Relaxed surfaces of Sc5Te8 (C2/m)

Miller indices refer to the conventional cell with roughly a = 13.7 Å, b = 8.2 Å, c = 9.8 Å, beta = 133.7°. A slab's termination, or an adsorbate's site, needn't be the most stable one. Unless it was free, the lattice is the bulk crystal's, which may come from another functional.

A (11-1) slab (10 Sc and 16 Te atoms), relaxed in r2SCAN:
26
Lattice="7.9821 0 0 -2.0469 7.9564 0 0 0 24.9357" pbc="T T F"
Te -0.534 6.337 7.348
Te 0.44 2.19 7.384
Sc 2.954 0.841 7.86
Te 4.307 3.333 7.935
Sc 1.75 4.682 8.027
Te 3.322 7.197 7.974
Sc 5.894 7.949 9.189
Te 2.471 0.681 10.673
Sc 3.979 3.212 10.823
Te 1.449 4.608 10.777
Sc 2.88 7.079 10.952
Te 6.452 1.648 11.149
Te 5.502 5.712 11.081
Te 3.751 3.125 13.786
Te 2.654 7.017 13.855
Sc 5.276 5.65 13.983
Sc 6.224 1.561 14.112
Te 0.772 0.165 14.159
Te -0.251 4.092 14.262
Sc 2.262 4.781 15.747
Sc 0.47 0.091 16.909
Te 5.896 1.44 17.001
Te 4.834 5.532 16.961
Sc -0.734 3.932 17.076
Te 1.78 2.583 17.552
Te 0.708 6.392 17.588

A (11-1) slab with H added as an adsorbate (1 H, 10 Sc and 16 Te atoms), relaxed in r2SCAN with the first 16 atoms held:
27
Lattice="7.9821 0 0 -2.0469 7.9564 0 0 0 24.9357" pbc="T T F"
Te 0.44 2.19 6.134
Te -0.534 6.337 6.098
Sc 2.954 0.841 6.61
Te 4.307 3.333 6.685
Te 3.322 7.197 6.724
Sc 1.75 4.682 6.777
Sc 5.894 7.949 7.939
Te 2.471 0.681 9.423
Te 1.449 4.608 9.527
Sc 3.979 3.212 9.573
Sc 2.88 7.079 9.702
Te 5.502 5.712 9.831
Te 6.452 1.648 9.899
Te 3.751 3.125 12.536
Te 2.654 7.017 12.605
Sc 5.276 5.65 12.733
Sc 6.206 1.548 12.829
Te 0.772 0.182 12.97
Te -0.231 4.12 13
Sc 2.324 4.674 14.462
Sc 0.261 0.26 15.661
Te 5.732 1.511 15.731
Sc -0.843 3.925 15.734
Te 4.789 5.599 15.759
Te 0.688 6.581 16.124
Te 1.623 2.71 16.471
H 1.051 6.296 17.722

A (11-1) slab with H added as an adsorbate (1 H, 10 Sc and 16 Te atoms), relaxed in r2SCAN with the first 16 atoms held:
27
Lattice="7.9821 0 0 -2.0469 7.9564 0 0 0 24.9357" pbc="T T F"
Te 0.44 2.19 6.134
Te -0.534 6.337 6.098
Sc 2.954 0.841 6.61
Te 4.307 3.333 6.685
Te 3.322 7.197 6.724
Sc 1.75 4.682 6.777
Sc 5.894 7.949 7.939
Te 2.471 0.681 9.423
Te 1.449 4.608 9.527
Sc 3.979 3.212 9.573
Sc 2.88 7.079 9.702
Te 5.502 5.712 9.831
Te 6.452 1.648 9.899
Te 3.751 3.125 12.536
Te 2.654 7.017 12.605
Sc 5.276 5.65 12.733
Sc 6.2 1.56 12.838
Te 0.773 0.19 12.943
Te -0.235 4.121 12.993
Sc 2.312 4.696 14.463
H 0.162 7.304 14.888
Sc 0.281 0.229 15.664
Te 5.76 1.493 15.737
Sc -0.817 3.92 15.736
Te 4.814 5.585 15.739
Te 0.729 6.49 16.305
Te 1.657 2.682 16.439

A (11-1) slab with H added as an adsorbate (1 H, 10 Sc and 16 Te atoms), relaxed in r2SCAN with the first 16 atoms held:
27
Lattice="7.9821 0 0 -2.0469 7.9564 0 0 0 24.9357" pbc="T T F"
Te 0.44 2.19 6.134
Te -0.534 6.337 6.098
Sc 2.954 0.841 6.61
Te 4.307 3.333 6.685
Te 3.322 7.197 6.724
Sc 1.75 4.682 6.777
Sc 5.894 7.949 7.939
Te 2.471 0.681 9.423
Te 1.449 4.608 9.527
Sc 3.979 3.212 9.573
Sc 2.88 7.079 9.702
Te 5.502 5.712 9.831
Te 6.452 1.648 9.899
Te 3.751 3.125 12.536
Te 2.654 7.017 12.605
Sc 5.276 5.65 12.733
Sc 6.229 1.55 12.791
Te 0.766 0.172 12.899
Te -0.262 4.098 13.023
Sc 2.265 4.747 14.469
Sc -1.516 7.923 15.623
Te 4.766 5.542 15.745
Sc -0.756 4.123 15.814
H 4.442 0.933 15.949
Te 6.017 1.484 15.878
Te 1.589 2.562 16.315
Te 0.756 6.419 16.407

A (11-1) slab with NH2 added as an adsorbate (2 H, 1 N, 10 Sc and 16 Te atoms), relaxed in r2SCAN with the first 16 atoms held:
29
Lattice="7.9821 0 0 -2.0469 7.9564 0 0 0 24.9357" pbc="T T F"
Te 0.44 2.19 6.134
Te -0.534 6.337 6.098
Sc 2.954 0.841 6.61
Te 4.307 3.333 6.685
Te 3.322 7.197 6.724
Sc 1.75 4.682 6.777
Sc 5.894 7.949 7.939
Te 2.471 0.681 9.423
Te 1.449 4.608 9.527
Sc 3.979 3.212 9.573
Sc 2.88 7.079 9.702
Te 5.502 5.712 9.831
Te 6.452 1.648 9.899
Te 3.751 3.125 12.536
Te 2.654 7.017 12.605
Sc 5.276 5.65 12.733
Te 0.784 0.159 12.885
Sc 6.231 1.554 12.87
Te -0.239 4.072 13.017
Sc 2.221 4.85 14.407
Sc -1.613 7.898 15.579
Te 4.788 5.486 15.735
Te 5.961 1.4 15.801
Sc -0.797 3.956 15.83
Te 0.748 6.397 16.331
Te 1.915 2.474 16.405
N 0.346 3.281 17.625
H -0.004 2.525 18.205
H 0.768 3.99 18.218
